Relaxed crystal structures

K2S11 (C2), relaxed in r2SCAN+rVV10:
{"group": "C2", "cell": {"a": 11.078, "b": 4.589, "c": 14.635, "beta": 112.23}, "sites": [["K", "4c", 0.8038, 0.4045, 0.3841], ["S", "2a", 0, 0.2128, 0], ["S", "4c", 0.1488, 0.4981, 0.0102], ["S", "4c", 0.2135, 0.6592, 0.1517], ["S", "4c", 0.3804, 0.4265, 0.2375], ["S", "4c", 0.5353, 0.6981, 0.2507], ["S", "4c", 0.598, 0.908, 0.3846]]}

KS4 (C2), relaxed in r2SCAN+rVV10:
{"group": "C2", "cell": {"a": 6.455, "b": 6.6, "c": 13.823, "beta": 110.84}, "sites": [["K", "4c", 0.6736, 0.1415, 0.3695], ["S", "4c", 0.159, 0.2679, 0.0523], ["S", "4c", 0.1932, 1.0134, 0.1461], ["S", "4c", 1.0114, 1.0445, 0.2403], ["S", "4c", 0.1941, 0.1581, 0.3842]]}

KS9 (C2), relaxed in r2SCAN+rVV10:
{"group": "C2", "cell": {"a": 6.365, "b": 6.599, "c": 26.886, "beta": 96.86}, "sites": [["K", "4c", 0.7041, 0.0182, 0.4371], ["S", "4c", 0.1361, 0.1549, 0.025], ["S", "4c", 0.1258, 0.9097, 0.0722], ["S", "4c", 0.9042, 0.9653, 0.1202], ["S", "4c", 0.0521, 0.1221, 0.1809], ["S", "4c", 0.1493, 0.9118, 0.2355], ["S", "4c", 0.9174, 0.8835, 0.2818], ["S", "4c", -0.0497, 0.1389, 0.3283], ["S", "4c", 0.2315, 0.1203, 0.3738], ["S", "4c", 0.2006, 0.0003, 0.4433]]}

KS6 (C2), relaxed in r2SCAN+rVV10:
{"group": "C2", "cell": {"a": 6.48, "b": 6.567, "c": 18.757, "beta": 105.38}, "sites": [["K", "4c", 0.7071, 0.1415, 0.4067], ["S", "4c", 0.9034, 0.0484, 0.0356], ["S", "4c", 0.9708, 0.2913, 0.1071], ["S", "4c", 0.2671, 0.2616, 0.1801], ["S", "4c", 0.265, 0.0074, 0.2465], ["S", "4c", 0.0685, 0.0474, 0.3149], ["S", "4c", 0.2268, 0.1562, 0.4178]]}

KS9 (C2), relaxed in PBEsol:
{"group": "C2", "cell": {"a": 6.393, "b": 7.27, "c": 26.607, "beta": 100.12}, "sites": [["K", "4c", 0.7144, 0.0182, 0.434], ["S", "4c", 0.1326, 0.0118, 0.0282], ["S", "4c", 0.111, 0.7976, 0.0778], ["S", "4c", 0.8818, 0.8599, 0.1207], ["S", "4c", 0.0085, 0.0426, 0.1769], ["S", "4c", 0.1619, 0.8951, 0.2388], ["S", "4c", 0.9491, 0.845, 0.2866], ["S", "4c", 0.9336, 0.0847, 0.3292], ["S", "4c", 0.2094, 0.1159, 0.3808], ["S", "4c", 0.218, -0.0453, 0.4445]]}

K2Se3S22 (C2), relaxed in r2SCAN+rVV10:
{"group": "C2", "cell": {"a": 6.257, "b": 6.724, "c": 36.846, "beta": 96.58}, "sites": [["K", "4c", 0.7183, 0.0075, 0.4558], ["Se", "2a", 0, 0.1845, 0], ["Se", "4c", 0.232, 0.1171, 0.4029], ["S", "4c", 0.104, -0.0187, 0.046], ["S", "4c", 0.8544, 0.9364, 0.0764], ["S", "4c", 0.8459, 0.1698, 0.1129], ["S", "4c", 0.1218, 0.1623, 0.1488], ["S", "4c", 0.1072, 0.9217, 0.1834], ["S", "4c", 0.8786, 0.9787, 0.2178], ["S", "4c", 0.0261, 0.131, 0.2625], ["S", "4c", 0.1177, 0.922, 0.3021], ["S", "4c", 0.877, 0.8956, 0.3352], ["S", "4c", 0.9125, 0.1393, 0.3704], ["S", "4c", 0.2115, 0.9844, 0.4571]]}

KS6 (P1), relaxed in r2SCAN+rVV10:
{"group": "P1", "cell": {"a": 6.401, "b": 6.206, "c": 19.731, "alpha": 98.59, "beta": 82.42, "gamma": 90.29}, "sites": [["K", "1a", 0.3714, 0.2171, 0.2442], ["K", "1a", 0.8504, 0.7602, 0.3169], ["K", "1a", 0.6756, -0.0191, 0.7363], ["K", "1a", 0.1561, 0.5087, 0.8106], ["S", "1a", 0.0621, 0.3218, 0.0619], ["S", "1a", 0.0902, 0.0738, 0.1193], ["S", "1a", 0.8365, 0.0596, 0.195], ["S", "1a", 0.8636, 0.2475, 0.2884], ["S", "1a", 0.8621, 0.213, 0.9902], ["S", "1a", 1.0026, 0.936, 0.9313], ["S", "1a", 0.247, 1.0127, 0.8598], ["S", "1a", 0.1605, -0.0042, 0.7624], ["S", "1a", 0.6651, 0.746, 0.0633], ["S", "1a", 0.5223, 0.5278, 0.1233], ["S", "1a", 0.2797, 0.676, 0.1945], ["S", "1a", 0.3648, 0.7478, 0.2922], ["S", "1a", 0.4649, 0.7843, 0.9916], ["S", "1a", 0.4369, 0.4813, 0.9344], ["S", "1a", 0.6885, 0.3987, 0.8576], ["S", "1a", 0.6551, 0.4952, 0.7643], ["S", "1a", 0.4569, 0.5495, 0.6134], ["S", "1a", 0.1445, 0.4999, 0.6495], ["S", "1a", 0.0845, 0.1756, 0.6162], ["S", "1a", 0.936, 0.1569, 0.5292], ["S", "1a", 0.1537, 0.084, 0.4422], ["S", "1a", 0.2388, 0.3726, 0.4053], ["S", "1a", 0.5226, 0.4661, 0.4396], ["S", "1a", 0.4641, 0.6973, 0.5265]]}

KS9 (C2), relaxed in r2SCAN+rVV10:
{"group": "C2", "cell": {"a": 8.959, "b": 8.885, "c": 28.05, "beta": 101.54}, "sites": [["K", "4c", 0.8787, 0, 0.3019], ["K", "4c", 0.9092, 0.5081, 0.3519], ["S", "4c", 0.151, 0.2633, 0.3329], ["S", "4c", 0.1474, 0.1577, 0.2674], ["S", "4c", 0.2082, 0.2907, 0.2139], ["S", "4c", 0.0288, 0.407, 0.1719], ["S", "4c", 0.9124, 0.2606, 0.1203], ["S", "4c", 0.0563, 0.1888, 0.0762], ["S", "4c", 0.0904, 0.3574, 0.0292], ["S", "4c", 0.6482, 0.2628, 0.3348], ["S", "4c", 0.5696, 0.1815, 0.2656], ["S", "4c", 0.7047, 0.2475, 0.2177], ["S", "4c", 0.6017, 0.4206, 0.174], ["S", "4c", 0.4212, 0.3247, 0.1261], ["S", "4c", 0.5107, 0.1786, 0.0824], ["S", "4c", 0.5882, 0.3024, 0.0304], ["S", "4c", 0.9475, 0.0736, 0.4149], ["S", "4c", 0.1493, 0.9574, 0.4389], ["S", "4c", 0.7785, 0.9537, 0.4388], ["S", "4c", 0.2672, 0.061, 0.5007]]}

KS9 (C2/c), relaxed in r2SCAN+rVV10:
{"group": "C2/c", "cell": {"a": 54.422, "b": 4.714, "c": 8.569, "beta": 84.18}, "sites": [["K", "8f", 0.2216, 0.509, 0.5803], ["S", "8f", 0.012, 0.2661, 0.3354], ["S", "8f", 0.039, 0.9721, 0.2674], ["S", "8f", 0.0661, 0.1822, 0.1272], ["S", "8f", 0.0881, 0.3867, 0.2746], ["S", "8f", 0.1119, 1.0895, 0.3502], ["S", "8f", 0.1432, 0.0944, 0.1925], ["S", "8f", 0.1679, 0.3465, 0.3013], ["S", "8f", 0.1878, 0.0865, 0.4352], ["S", "8f", 0.2223, 0.9956, 0.322]]}

KS9 (C2), relaxed in r2SCAN+rVV10:
{"group": "C2", "cell": {"a": 11.556, "b": 4.583, "c": 19.958, "beta": 88.09}, "sites": [["K", "4c", 0.8656, 0.4017, 0.4215], ["S", "4c", 0.089, 0.3562, 0.9977], ["S", "4c", 0.1423, 0.6555, 0.0667], ["S", "4c", 0.1393, 0.4635, 0.1604], ["S", "4c", 0.2835, 0.2008, 0.1639], ["S", "4c", 0.4195, 0.4878, 0.1724], ["S", "4c", 0.4073, 0.6447, 0.269], ["S", "4c", 0.525, 0.4151, 0.3264], ["S", "4c", 0.6684, 0.6833, 0.3328], ["S", "4c", 0.661, 0.9043, 0.4223]]}

KS9 (P21), relaxed in r2SCAN+rVV10:
{"group": "P2_1", "cell": {"a": 6.385, "b": 6.525, "c": 26.785, "beta": 93.94}, "sites": [["K", "2a", 0.0426, 0, 0.0608], ["K", "2a", 0.4523, 0.9712, 0.9345], ["S", "2a", 0.0114, 0.6061, 0.1253], ["S", "2a", 0.0437, 0.4134, 0.2699], ["S", "2a", 0.0514, 0.482, 0.0558], ["S", "2a", 0.1123, 0.4426, 0.432], ["S", "2a", 0.1474, 0.3924, 0.7841], ["S", "2a", 0.1705, 0.6875, 0.4792], ["S", "2a", 0.1702, 0.5446, 0.6319], ["S", "2a", 0.1938, 0.6171, 0.319], ["S", "2a", 0.2475, 0.6383, 0.8299], ["S", "2a", 0.2545, 0.3284, 0.2188], ["S", "2a", 0.2767, 0.5835, 0.1728], ["S", "2a", 0.31, 0.3904, 0.5759], ["S", "2a", 0.3274, 0.4493, 0.3782], ["S", "2a", 0.3857, 0.3427, 0.7378], ["S", "2a", 0.3969, 0.5868, 0.6896], ["S", "2a", 0.4208, 0.6057, 0.5282], ["S", "2a", 0.4491, 0.4606, 0.9432], ["S", "2a", 0.4873, 0.055, 0.1276]]}
